Relaxed structures: I-42d AgAlSe2(101) on I-42d CuAlTe2(110)

4 cells of AgAlSe2(101) on 3 of CuAlTe2(110), with [010] along [001]; the film is strained by +2.9% and +0.1% in the plane and −1.3% along its normal. The learned potential PET-MAD placed the film on the substrate, for up to three pairs of terminations. DFT then relaxed up to 6 Å on each side of the interface, with the rest of the substrate held and the rest of the film rigid, and the same atoms of each slab alone.

The interface (32 Ag, 59 Al, 27 Cu, 64 Se and 54 Te atoms), relaxed in r2SCAN+rVV10:
236
Lattice="-9.7455 6.9338 0 -2.5272 -13.8676 0 0 0 51.84" pbc="T T F"
Te -2.619 -11.302 6.54
Te -5.025 -4.368 6.54
Te -7.431 2.566 6.54
Te -7.523 -7.78 6.882
Te -9.929 -0.847 6.882
Te -2.59 -0.847 6.882
Cu -2.932 -13.56 7.581
Cu -5.338 -6.626 7.581
Cu -7.744 0.307 7.581
Al -10.4 -3.286 7.673
Al -3.061 -3.286 7.673
Al -5.467 3.648 7.673
Cu -3.369 -10.471 8.834
Cu -5.775 -3.537 8.834
Cu -8.181 3.397 8.834
Al -8.622 -6.86 9.046
Al -1.283 -6.86 9.046
Al -3.689 0.074 9.046
Te -6.026 -11.186 9.071
Te -3.714 -7.868 9.054
Te -8.432 -4.252 9.071
Te -1.093 -4.252 9.071
Te -6.12 -0.934 9.054
Te -8.527 5.999 9.054
Te -2.47 -11.269 11.133
Cu -7.375 -10.396 11.116
Te -4.876 -4.335 11.133
Cu -9.781 -3.462 11.116
Cu -2.441 -3.462 11.116
Te -7.282 2.599 11.133
Te -7.423 -7.818 11.205
Al -4.944 -6.968 11.176
Te -9.829 -0.884 11.205
Te -2.49 -0.884 11.205
Al -7.35 -0.034 11.176
Al -0.011 -0.034 11.176
Al -3.73 -10.401 13.293
Te -11.033 -7.77 13.331
Te -3.693 -7.77 13.331
Cu -8.603 -6.934 13.293
Cu -1.264 -6.934 13.293
Te -8.61 -4.364 13.255
Te -1.27 -4.364 13.255
Al -6.136 -3.467 13.293
Te -6.099 -0.836 13.331
Cu -3.67 0 13.293
Te -3.677 2.569 13.255
Al -8.542 3.467 13.293
Te -7.363 -7.77 15.382
Cu -4.933 -6.934 15.42
Al -9.806 -3.467 15.42
Al -2.467 -3.467 15.42
Te -9.769 -0.836 15.382
Te -2.43 -0.836 15.382
Cu -7.339 0 15.42
Cu 0 0 15.42
Al -4.873 3.467 15.42
Te -2.534 -11.298 15.458
Te -4.94 -4.364 15.458
Te -7.346 2.569 15.458
Cu -3.73 -10.401 17.547
Te -3.737 -7.831 17.51
Al -8.603 -6.934 17.547
Al -1.264 -6.934 17.547
Cu -6.136 -3.467 17.547
Te -6.143 -0.898 17.51
Al -3.67 0 17.547
Cu -8.542 3.467 17.547
Te -8.549 6.036 17.51
Te -6.16 -11.237 17.585
Te -8.566 -4.303 17.585
Te -1.226 -4.303 17.585
Al -2.539 -13.816 19.645
Te -2.474 -11.197 19.62
Te -4.893 -4.294 19.65
Te -7.313 2.585 19.567
Cu -4.926 3.502 19.61
Te -7.37 -7.825 19.712
Al -4.878 -6.934 19.715
Cu -9.774 -3.466 19.714
Cu -2.442 -3.541 19.748
Te -2.45 -0.956 19.654
Al -7.354 -0.044 19.697
Te -9.843 -0.882 19.752
Cu -3.774 0.033 21.568
Te -3.649 2.575 21.617
Al -8.699 3.482 21.591
Te -10.968 -7.796 21.728
Cu -8.513 -6.958 21.835
Te -8.547 -4.411 21.775
Al -6.112 -3.452 21.846
Al -3.679 -10.448 21.856
Te -3.625 -7.787 21.889
Te -6.184 -0.794 21.932
Cu -10.935 -0.01 21.937
Te -1.395 -4.329 21.982
Cu -0.426 -0.01 23.282
Cu -5.26 -6.742 23.504
Te -7.463 2.721 23.706
Te -2.782 -0.463 23.84
Al -4.859 3.258 23.837
Te -2.371 -11.499 23.86
Te -7.421 -7.984 23.97
Al -9.646 -3.615 24.049
Al -2.652 -3.03 24.035
Te -9.754 -0.964 24.006
Te -5.014 -4.224 24.093
Cu -7.507 0.174 24.05
Ag -4.132 1.451 25.576
Ag -8.961 3.916 25.629
Se -8.804 -5.237 25.651
Ag -6.329 -6.215 25.924
Ag -1.597 -8.399 26.111
Ag -6.752 -9.645 26.228
Se -3.899 -9.49 26.206
Se -1.717 -3.191 26.261
Se -6.573 0.556 26.256
Ag -3.088 -11.857 26.896
Ag -2.015 -5.67 27.125
Ag -6.909 -1.622 27.539
Se -4.451 -6.293 27.715
Se -9.318 -2.479 27.713
Se -2.787 0.649 27.723
Se -7.429 4.214 27.709
Al -9.099 -4.834 27.97
Al -2.603 -1.737 28.046
Al -7.486 1.822 28.073
Al -4.226 -8.631 28.325
Se -11.125 -5.984 28.611
Se -4.79 -2.578 28.635
Se -9.738 1.053 28.73
Se -6.415 -9.489 28.875
Al -8.581 5.551 29.324
Al -5.133 -4.796 29.442
Al -3.83 2.03 29.431
Al -10.035 -1.19 29.531
Se -7.468 -5.321 29.736
Se -1.104 -1.973 29.885
Se -2.517 -8.921 29.983
Se -6.072 1.388 29.97
Ag -2.429 -11.537 30.603
Ag -6.016 -1.196 30.556
Ag -7.376 -7.788 30.724
Ag -1.181 -4.493 30.659
Se -4.961 -12.017 31.348
Se -9.834 -8.55 31.348
Se -3.697 -5.083 31.348
Se -8.57 -1.616 31.348
Ag -3.501 -7.652 32.005
Ag -8.373 -4.185 32.005
Ag -2.237 -0.718 32.005
Ag -7.11 2.749 32.005
Se -5.879 -8.513 32.826
Se -10.752 -5.046 32.826
Se -4.615 -1.58 32.826
Se -9.488 1.887 32.826
Al -5.749 -10.872 33.298
Al -10.622 -7.405 33.298
Al -4.485 -3.938 33.298
Al -9.358 -0.471 33.298
Se -1.768 -8.28 33.929
Se -6.641 -4.813 33.929
Se -0.504 -1.346 33.929
Se -5.377 2.121 33.929
Al -6.761 -7.132 34.572
Al -11.634 -3.665 34.572
Al -5.497 -0.198 34.572
Al -10.37 3.269 34.572
Se -4.157 -11.255 35.047
Se -9.03 -7.788 35.047
Se -2.893 -4.321 35.047
Se -7.766 -0.854 35.047
Ag -2.921 -6.856 35.856
Ag -7.793 -3.389 35.856
Ag -1.657 0.078 35.856
Ag -6.53 3.544 35.856
Se -5.414 -7.495 36.519
Se -10.287 -4.028 36.519
Se -4.15 -0.561 36.519
Se -9.023 2.906 36.519
Ag -5.217 -10.064 37.176
Ag -10.09 -6.597 37.176
Ag -3.954 -3.13 37.176
Ag -8.826 0.337 37.176
Se -1.459 -7.459 37.997
Se -6.332 -3.992 37.997
Se -0.196 -0.525 37.997
Se -5.068 2.942 37.997
Al -6.202 -6.35 38.469
Al -11.074 -2.883 38.469
Al -4.938 0.584 38.469
Al -9.811 4.051 38.469
Se -3.484 -10.692 39.1
Se -8.357 -7.225 39.1
Se -2.221 -3.758 39.1
Se -7.093 -0.291 39.1
Al -3.605 -13.011 39.743
Al -8.477 -9.544 39.743
Al -2.341 -6.077 39.743
Al -7.214 -2.611 39.743
Se -4.609 -6.733 40.218
Se -9.482 -3.266 40.218
Se -3.346 0.2 40.218
Se -8.219 3.667 40.218
Ag -4.615 -9.253 41.075
Ag -9.488 -5.786 41.075
Ag -3.351 -2.319 41.075
Ag -8.224 1.148 41.075
Se -7.123 -9.879 41.677
Se -11.996 -6.412 41.677
Se -5.86 -2.945 41.677
Se -10.732 0.522 41.677
Ag -5.404 -5.46 42.417
Ag -10.276 -1.993 42.417
Ag -4.14 1.473 42.417
Ag -9.013 4.94 42.417
Se -2.978 -9.806 43.082
Se -7.851 -6.34 43.082
Se -1.714 -2.873 43.082
Se -6.587 0.594 43.082
Al -2.981 -12.206 43.676
Al -7.854 -8.739 43.676
Al -1.717 -5.273 43.676
Al -6.59 -1.806 43.676
Al -4.363 -8.277 44.199
Al -9.236 -4.81 44.199
Al -3.1 -1.343 44.199
Al -7.973 2.124 44.199
Se -3.857 -6.002 44.488
Se -8.729 -2.535 44.488
Se -2.593 0.932 44.488
Se -7.466 4.399 44.488
Se -6.212 -9.064 45.325
Se -11.084 -5.597 45.325
Se -4.948 -2.13 45.325
Se -9.821 1.337 45.325

The strained slab of I-42d AgAlSe2(101) alone (32 Ag, 32 Al and 64 Se atoms), relaxed in r2SCAN+rVV10:
128
Lattice="-9.7455 6.9338 0 -2.5272 -13.8676 0 0 0 33.6" pbc="T T F"
Se -3.665 -9.568 7.097
Se -8.539 -6.101 7.098
Se -2.402 -2.635 7.098
Se -7.274 0.833 7.098
Ag -6.147 -6.046 7.655
Ag -11.017 -2.579 7.653
Ag -4.881 0.887 7.654
Ag -9.755 4.353 7.655
Ag -3.022 -11.67 8.461
Ag -7.896 -8.203 8.461
Ag -1.76 -4.738 8.461
Ag -6.631 -1.27 8.461
Se -4.016 -6.181 8.901
Se -8.887 -2.714 8.9
Se -2.75 0.753 8.9
Se -7.624 4.219 8.9
Al -3.997 -8.612 9.214
Al -8.871 -5.145 9.215
Al -2.734 -1.678 9.215
Al -7.606 1.788 9.215
Se -6.172 -9.427 9.948
Se -11.045 -5.961 9.949
Se -4.908 -2.494 9.949
Se -9.781 0.973 9.949
Al -5.06 -4.815 10.595
Al -9.931 -1.349 10.594
Al -3.795 2.119 10.594
Al -8.668 5.585 10.594
Se -2.458 -8.895 11.069
Se -7.331 -5.428 11.069
Se -1.194 -1.961 11.07
Se -6.067 1.506 11.07
Ag -2.448 -11.434 11.836
Ag -7.321 -7.968 11.836
Ag -1.184 -4.501 11.836
Ag -6.057 -1.034 11.836
Se -4.949 -12.019 12.532
Se -9.822 -8.552 12.532
Se -3.685 -5.085 12.532
Se -8.558 -1.618 12.532
Ag -3.488 -7.654 13.189
Ag -8.361 -4.187 13.189
Ag -2.225 -0.72 13.189
Ag -7.098 2.746 13.189
Se -5.867 -8.516 14.01
Se -10.74 -5.049 14.01
Se -4.603 -1.582 14.01
Se -9.476 1.885 14.01
Al -5.737 -10.874 14.482
Al -10.609 -7.407 14.482
Al -4.473 -3.94 14.482
Al -9.346 -0.473 14.482
Se -1.756 -8.282 15.113
Se -6.628 -4.815 15.113
Se -0.492 -1.349 15.113
Se -5.365 2.118 15.113
Al -6.749 -7.135 15.756
Al -11.621 -3.668 15.756
Al -5.485 -0.201 15.756
Al -10.358 3.266 15.756
Se -4.144 -11.258 16.231
Se -9.017 -7.791 16.231
Se -2.881 -4.324 16.231
Se -7.754 -0.857 16.231
Ag -2.908 -6.859 17.04
Ag -7.781 -3.392 17.04
Ag -1.645 0.075 17.04
Ag -6.517 3.542 17.04
Se -5.401 -7.497 17.703
Se -10.274 -4.03 17.703
Se -4.138 -0.564 17.703
Se -9.011 2.903 17.703
Ag -5.205 -10.066 18.36
Ag -10.077 -6.6 18.36
Ag -3.941 -3.133 18.36
Ag -8.814 0.334 18.36
Se -1.447 -7.461 19.181
Se -6.319 -3.994 19.181
Se -0.183 -0.527 19.181
Se -5.056 2.939 19.181
Al -6.189 -6.353 19.653
Al -11.062 -2.886 19.653
Al -4.926 0.581 19.653
Al -9.798 4.048 19.653
Se -3.472 -10.695 20.284
Se -8.345 -7.228 20.284
Se -2.208 -3.761 20.284
Se -7.081 -0.294 20.284
Al -3.592 -13.014 20.927
Al -8.465 -9.547 20.927
Al -2.329 -6.08 20.927
Al -7.201 -2.613 20.927
Se -4.597 -6.736 21.402
Se -9.47 -3.269 21.402
Se -3.333 0.198 21.402
Se -8.206 3.665 21.402
Ag -4.603 -9.255 22.259
Ag -9.475 -5.788 22.259
Ag -3.339 -2.321 22.259
Ag -8.212 1.146 22.259
Se -7.111 -9.881 22.861
Se -11.984 -6.414 22.861
Se -5.847 -2.948 22.861
Se -10.72 0.519 22.861
Ag -5.391 -5.463 23.601
Ag -10.264 -1.996 23.601
Ag -4.128 1.471 23.601
Ag -9 4.938 23.601
Se -2.966 -9.809 24.266
Se -7.838 -6.342 24.266
Se -1.702 -2.875 24.266
Se -6.575 0.592 24.266
Al -2.969 -12.209 24.86
Al -7.841 -8.742 24.86
Al -1.705 -5.275 24.86
Al -6.578 -1.808 24.86
Al -4.351 -8.279 25.383
Al -9.224 -4.812 25.383
Al -3.087 -1.345 25.383
Al -7.96 2.121 25.383
Se -3.844 -6.004 25.672
Se -8.717 -2.537 25.672
Se -2.58 0.93 25.672
Se -7.453 4.396 25.672
Se -6.199 -9.066 26.509
Se -11.072 -5.599 26.509
Se -4.936 -2.133 26.509
Se -9.808 1.334 26.509

The interface (32 Ag, 59 Al, 27 Cu, 64 Se and 54 Te atoms), relaxed in r2SCAN+rVV10:
236
Lattice="-9.7455 6.9338 0 -2.5272 -13.8676 0 0 0 51.84" pbc="T T F"
Te -2.619 -11.302 6.568
Te -5.025 -4.368 6.568
Te -7.431 2.566 6.568
Te -7.523 -7.78 6.91
Te -9.929 -0.847 6.91
Te -2.59 -0.847 6.91
Cu -2.932 -13.56 7.609
Cu -5.338 -6.626 7.609
Cu -7.744 0.307 7.609
Al -10.4 -3.286 7.701
Al -3.061 -3.286 7.701
Al -5.467 3.648 7.701
Cu -3.369 -10.471 8.862
Cu -5.775 -3.537 8.862
Cu -8.181 3.397 8.862
Te -6.026 -11.186 9.099
Te -3.714 -7.868 9.083
Al -8.622 -6.86 9.074
Al -1.283 -6.86 9.074
Te -8.432 -4.252 9.099
Te -1.093 -4.252 9.099
Te -6.12 -0.934 9.083
Al -3.689 0.074 9.074
Te -8.527 5.999 9.083
Cu -7.375 -10.396 11.144
Cu -9.781 -3.462 11.144
Cu -2.441 -3.462 11.144
Te -2.47 -11.269 11.161
Te -7.423 -7.818 11.233
Al -4.944 -6.968 11.204
Te -4.876 -4.335 11.161
Te -9.829 -0.884 11.233
Te -2.49 -0.884 11.233
Al -7.35 -0.034 11.204
Al -0.011 -0.034 11.204
Te -7.282 2.599 11.161
Al -3.73 -10.401 13.321
Cu -8.603 -6.934 13.321
Cu -1.264 -6.934 13.321
Te -8.61 -4.364 13.283
Te -1.27 -4.364 13.283
Al -6.136 -3.467 13.321
Cu -3.67 0 13.321
Te -3.677 2.569 13.283
Al -8.542 3.467 13.321
Te -11.033 -7.77 13.359
Te -3.693 -7.77 13.359
Te -6.099 -0.836 13.359
Te -7.363 -7.77 15.41
Cu -4.933 -6.934 15.448
Al -9.806 -3.467 15.448
Al -2.467 -3.467 15.448
Te -9.769 -0.836 15.41
Te -2.43 -0.836 15.41
Cu -7.339 0 15.448
Cu 0 0 15.448
Al -4.873 3.467 15.448
Te -2.534 -11.298 15.486
Te -4.94 -4.364 15.486
Te -7.346 2.569 15.486
Te -3.737 -7.831 17.538
Te -6.143 -0.898 17.538
Te -8.549 6.036 17.538
Te -6.16 -11.237 17.613
Cu -3.73 -10.401 17.576
Al -8.603 -6.934 17.576
Al -1.264 -6.934 17.576
Te -8.566 -4.303 17.613
Te -1.226 -4.303 17.613
Cu -6.136 -3.467 17.576
Al -3.67 0 17.576
Cu -8.542 3.467 17.576
Te -2.52 -11.296 19.626
Te -4.852 -4.311 19.59
Te -7.405 -7.895 19.705
Al -4.955 -6.922 19.67
Cu -9.856 -3.478 19.679
Cu -2.444 -3.429 19.704
Te -9.783 -0.927 19.687
Al -7.316 -0.008 19.712
Te -7.295 2.632 19.697
Al -9.747 6.869 19.737
Te -2.497 -0.863 19.805
Cu -4.833 3.384 19.792
Te -8.526 -4.442 21.629
Al -3.879 -10.394 21.685
Cu -8.687 -7.006 21.7
Te -1.205 -4.509 21.686
Te -3.677 -7.796 21.773
Al -6.043 -3.505 21.769
Te -6.009 -0.9 21.811
Cu -10.913 -0.15 21.84
Al -8.543 3.396 21.896
Cu -3.587 -0.056 22.029
Te -3.801 2.571 22.048
Te -8.59 6.061 21.986
Al -10.135 -3.12 23.114
Cu -5.449 -6.93 23.296
Cu -2.733 -13.626 23.905
Te -2.664 -11.041 23.853
Te -4.885 -4.517 23.864
Al -2.388 -3.773 23.868
Al -7.582 -9.893 24.013
Te -7.778 -7.376 24.015
Te -9.759 -0.834 23.992
Cu -7.258 -0.45 23.974
Te -7.224 2.248 23.999
Te -2.409 -1.162 24.105
Se -1.346 -5.122 25.697
Se -6.183 -1.77 25.723
Al -3.894 -1.374 26.321
Al -8.718 2.156 26.259
Se -11.954 -6.354 26.388
Se -7.054 -9.976 26.462
Se -4.915 -6.382 26.829
Se -9.771 -2.979 26.842
Se -8.549 4.359 27.045
Al -5.221 -8.67 27.22
Se -3.665 0.806 27.16
Al -10.151 -5.241 27.342
Al -7.725 -1.825 27.509
Al -2.887 -5.266 27.587
Al -3.989 -12.53 27.771
Al -8.9 -9.032 27.777
Se -8.085 0.545 27.958
Se -3.148 -2.931 28.059
Se -3.748 -10.12 28.26
Se -8.562 -6.676 28.267
Ag -6.211 -5.389 28.926
Ag -0.713 -2.31 28.894
Ag -11.109 -1.977 28.882
Ag -5.671 1.113 28.901
Se -2.076 -6.468 29.52
Se -6.979 -2.967 29.521
Se -0.674 0.252 29.745
Se -5.577 3.692 29.716
Ag -5.542 -9.438 30.085
Ag -10.379 -5.973 30.085
Ag -4.489 -2.502 30.297
Ag -9.3 0.976 30.27
Se -5.682 -6.905 31.066
Se -10.555 -3.439 31.066
Se -4.418 0.028 31.066
Se -9.291 3.495 31.066
Al -3.411 -6.255 31.538
Al -8.284 -2.788 31.538
Al -2.148 0.678 31.538
Al -7.021 4.145 31.538
Se -4.555 -10.866 32.168
Se -9.428 -7.399 32.168
Se -3.291 -3.932 32.168
Se -8.164 -0.465 32.168
Al -2.403 -9.992 32.812
Al -7.276 -6.525 32.812
Al -1.14 -3.058 32.812
Al -6.012 0.409 32.812
Se -2.527 -7.634 33.287
Se -7.4 -4.167 33.287
Se -1.264 -0.7 33.287
Se -6.136 2.767 33.287
Ag -6.278 -10.244 34.095
Ag -11.15 -6.777 34.095
Ag -5.014 -3.31 34.095
Ag -9.887 0.157 34.095
Se -6.492 -7.679 34.759
Se -11.364 -4.212 34.759
Se -5.228 -0.745 34.759
Se -10.101 2.722 34.759
Ag -4 -7.023 35.416
Ag -8.873 -3.556 35.416
Ag -2.736 -0.089 35.416
Ag -7.609 3.378 35.416
Se -5.229 -11.427 36.237
Se -10.102 -7.96 36.237
Se -3.966 -4.493 36.237
Se -8.838 -1.026 36.237
Al -2.959 -10.777 36.709
Al -7.831 -7.31 36.709
Al -1.695 -3.843 36.709
Al -6.568 -0.376 36.709
Se -2.839 -8.454 37.34
Se -7.711 -4.987 37.34
Se -1.575 -1.52 37.34
Se -6.448 1.947 37.34
Al -5.56 -4.113 37.983
Al -10.432 -0.646 37.983
Al -4.296 2.821 37.983
Al -9.169 6.288 37.983
Se -6.947 -8.688 38.458
Se -11.82 -5.221 38.458
Se -5.684 -1.755 38.458
Se -10.556 1.712 38.458
Ag -4.561 -7.831 39.267
Ag -9.434 -4.364 39.267
Ag -3.298 -0.898 39.267
Ag -8.171 2.569 39.267
Se -4.775 -5.267 39.93
Se -9.648 -1.8 39.93
Se -3.512 1.667 39.93
Se -8.384 5.134 39.93
Ag -3.547 -11.544 40.587
Ag -8.42 -8.077 40.587
Ag -2.284 -4.61 40.587
Ag -7.156 -1.143 40.587
Se -3.54 -9.038 41.398
Se -8.413 -5.571 41.398
Se -2.277 -2.104 41.398
Se -7.149 1.362 41.398
Al -6.14 -4.964 41.874
Al -11.013 -1.497 41.874
Al -4.877 1.97 41.874
Al -9.749 5.437 41.874
Se -2.388 -13.031 42.473
Se -7.261 -9.564 42.473
Se -1.125 -6.097 42.473
Se -5.997 -2.63 42.473
Al -5.092 -8.763 43.245
Al -9.965 -5.296 43.245
Al -3.829 -1.829 43.245
Al -8.701 1.638 43.245
Se -5.098 -6.326 43.571
Se -9.971 -2.859 43.571
Se -3.834 0.607 43.571
Se -8.707 4.074 43.571
Ag -4.103 -11.797 43.969
Ag -8.976 -8.33 43.969
Ag -2.84 -4.863 43.969
Ag -7.712 -1.396 43.969
Ag -2.377 -9.619 44.788
Ag -7.25 -6.152 44.788
Ag -1.114 -2.685 44.788
Ag -5.986 0.781 44.788
Se -4.763 -9.724 45.364
Se -9.636 -6.257 45.364
Se -3.5 -2.79 45.364
Se -8.373 0.677 45.364

The strained slab of I-42d AgAlSe2(101) alone (32 Ag, 32 Al and 64 Se atoms), relaxed in r2SCAN+rVV10:
128
Lattice="-9.7455 6.9338 0 -2.5272 -13.8676 0 0 0 33.6" pbc="T T F"
Se -2.414 -12.75 7.098
Se -7.286 -9.283 7.098
Se -1.151 -5.818 7.1
Se -6.022 -2.349 7.1
Se -4.934 -6.224 7.921
Se -9.805 -2.758 7.923
Se -3.668 0.711 7.922
Se -8.539 4.176 7.923
Al -5.44 -8.498 8.226
Al -10.313 -5.031 8.226
Al -4.176 -1.563 8.227
Al -9.05 1.903 8.227
Al -4.061 -12.424 8.744
Al -8.933 -8.956 8.744
Al -2.798 -5.491 8.745
Al -7.671 -2.023 8.745
Se -4.046 -10.023 9.336
Se -8.918 -6.555 9.336
Se -2.782 -3.09 9.337
Se -7.654 0.378 9.337
Ag -6.464 -5.677 9.998
Ag -11.337 -2.211 9.998
Ag -5.2 1.256 9.998
Ag -10.072 4.723 9.998
Se -2.062 -6.631 10.74
Se -6.934 -3.163 10.739
Se -0.798 0.303 10.74
Se -5.671 3.771 10.74
Ag -5.688 -9.463 11.329
Ag -10.561 -5.996 11.329
Ag -4.424 -2.53 11.329
Ag -9.297 0.937 11.329
Se -5.684 -6.95 12.204
Se -10.557 -3.483 12.204
Se -4.421 -0.016 12.204
Se -9.293 3.451 12.204
Al -3.414 -6.3 12.676
Al -8.287 -2.833 12.676
Al -2.15 0.634 12.676
Al -7.023 4.101 12.676
Se -4.557 -10.91 13.307
Se -9.43 -7.443 13.307
Se -3.294 -3.976 13.307
Se -8.166 -0.51 13.307
Al -2.406 -10.036 13.95
Al -7.278 -6.569 13.95
Al -1.142 -3.103 13.95
Al -6.015 0.364 13.95
Se -2.53 -7.678 14.425
Se -7.402 -4.211 14.425
Se -1.266 -0.744 14.425
Se -6.139 2.723 14.425
Ag -6.28 -10.288 15.234
Ag -11.153 -6.821 15.234
Ag -5.016 -3.354 15.234
Ag -9.889 0.113 15.234
Se -6.494 -7.723 15.897
Se -11.367 -4.256 15.897
Se -5.23 -0.789 15.897
Se -10.103 2.677 15.897
Ag -4.002 -7.067 16.554
Ag -8.875 -3.6 16.554
Ag -2.739 -0.133 16.554
Ag -7.612 3.334 16.554
Se -5.232 -11.471 17.375
Se -10.104 -8.004 17.375
Se -3.968 -4.537 17.375
Se -8.841 -1.071 17.375
Al -2.961 -10.821 17.848
Al -7.834 -7.354 17.848
Al -1.698 -3.887 17.848
Al -6.57 -0.42 17.848
Se -2.841 -8.498 18.478
Se -7.714 -5.031 18.478
Se -1.577 -1.564 18.478
Se -6.45 1.903 18.478
Al -5.562 -4.157 19.121
Al -10.435 -0.69 19.121
Al -4.298 2.777 19.121
Al -9.171 6.244 19.121
Se -6.95 -8.733 19.596
Se -11.822 -5.266 19.596
Se -5.686 -1.799 19.596
Se -10.559 1.668 19.596
Ag -4.564 -7.876 20.405
Ag -9.437 -4.409 20.405
Ag -3.3 -0.942 20.405
Ag -8.173 2.525 20.405
Se -4.778 -5.311 21.068
Se -9.65 -1.844 21.068
Se -3.514 1.623 21.068
Se -8.387 5.09 21.068
Ag -3.55 -11.588 21.725
Ag -8.422 -8.121 21.725
Ag -2.286 -4.655 21.725
Ag -7.159 -1.188 21.725
Se -3.543 -9.082 22.536
Se -8.415 -5.616 22.536
Se -2.279 -2.149 22.536
Se -7.152 1.318 22.536
Al -6.143 -5.008 23.013
Al -11.015 -1.541 23.013
Al -4.879 1.926 23.013
Al -9.752 5.392 23.013
Se -2.391 -13.075 23.612
Se -7.263 -9.608 23.612
Se -1.127 -6.141 23.612
Se -6 -2.674 23.612
Al -5.095 -8.807 24.384
Al -9.967 -5.34 24.384
Al -3.831 -1.873 24.384
Al -8.704 1.594 24.384
Se -5.1 -6.371 24.709
Se -9.973 -2.904 24.709
Se -3.837 0.563 24.709
Se -8.71 4.03 24.709
Ag -4.106 -11.841 25.107
Ag -8.978 -8.374 25.107
Ag -2.842 -4.907 25.107
Ag -7.715 -1.44 25.107
Ag -2.38 -9.663 25.926
Ag -7.252 -6.197 25.926
Ag -1.116 -2.73 25.926
Ag -5.989 0.737 25.926
Se -4.766 -9.768 26.502
Se -9.639 -6.301 26.502
Se -3.502 -2.834 26.502
Se -8.375 0.633 26.502
